Relaxed crystal structures

Rb3NaI2 (P-3m1), relaxed in r2SCAN+rVV10:
{"group": "P-3m1", "cell": {"a": 5.005, "c": 15.399}, "sites": [["Na", "1a", 0, 0, 0], ["Rb", "2d", "1/3", "2/3", 0.2112], ["I", "2d", "2/3", "1/3", 0.3569], ["Rb", "1b", 0, 0, 0.5]]}

Rb5NaI4 (I4/m), relaxed in r2SCAN+rVV10:
{"group": "I4/m", "cell": {"a": 11.836, "c": 7.449}, "sites": [["Na", "2a", 0, 0, 0], ["Rb", "2b", 0, 0, 0.5], ["I", "8h", 0.1981, 0.3938, 0], ["Rb", "8h", 0.316, 0.1072, 0]]}

Rb2Ba2BiI3 (R-3m), relaxed in r2SCAN+rVV10:
{"group": "R-3m", "cell": {"a": 5.116, "c": 50.072}, "sites": [["Bi", "3a", 0, 0, 0], ["Rb", "6c", 0, 0, 0.1242], ["I", "6c", 0, 0, 0.2516], ["Ba", "6c", 0, 0, 0.3696], ["I", "3b", 0, 0, 0.5]]}

Rb4SnSbI3 (P3m1), relaxed in r2SCAN+rVV10:
{"group": "P3m1", "cell": {"a": 4.742, "c": 20.152}, "sites": [["Rb", "1a", 0, 0, 0], ["Sn", "1b", "1/3", "2/3", 0.1233], ["Sb", "1c", "2/3", "1/3", 0.1876], ["Rb", "1a", 0, 0, 0.3108], ["I", "1b", "1/3", "2/3", 0.4263], ["Rb", "1c", "2/3", "1/3", 0.5406], ["I", "1a", 0, 0, 0.6561], ["Rb", "1b", "1/3", "2/3", 0.7704], ["I", "1c", "2/3", "1/3", 0.8859]]}

Rb4BiSnI3 (R3m), relaxed in r2SCAN+rVV10:
{"group": "R3m", "cell": {"a": 4.755, "c": 61.646}, "sites": [["Rb", "3a", 0, 0, 0], ["Sn", "3a", 0, 0, 0.7071], ["Bi", "3a", 0, 0, 0.3964], ["Rb", "3a", 0, 0, 0.773], ["I", "3a", 0, 0, 0.1441], ["Rb", "3a", 0, 0, 0.8487], ["I", "3a", 0, 0, 0.5531], ["Rb", "3a", 0, 0, 0.9244], ["I", "3a", 0, 0, 0.2954]]}

Rb4BiSnI3 (P-3m1), relaxed in r2SCAN+rVV10:
{"group": "P-3m1", "cell": {"a": 4.813, "c": 39.945}, "sites": [["I", "1a", 0, 0, 0], ["Rb", "2d", "1/3", "2/3", 0.0572], ["I", "2d", "2/3", "1/3", 0.1143], ["Rb", "2c", 0, 0, 0.1713], ["Sn", "2d", "1/3", "2/3", 0.2323], ["Bi", "2d", "2/3", "1/3", 0.2661], ["Rb", "2c", 0, 0, 0.3285], ["I", "2d", "1/3", "2/3", 0.3857], ["Rb", "2d", "2/3", "1/3", 0.4428], ["I", "1b", 0, 0, 0.5]]}
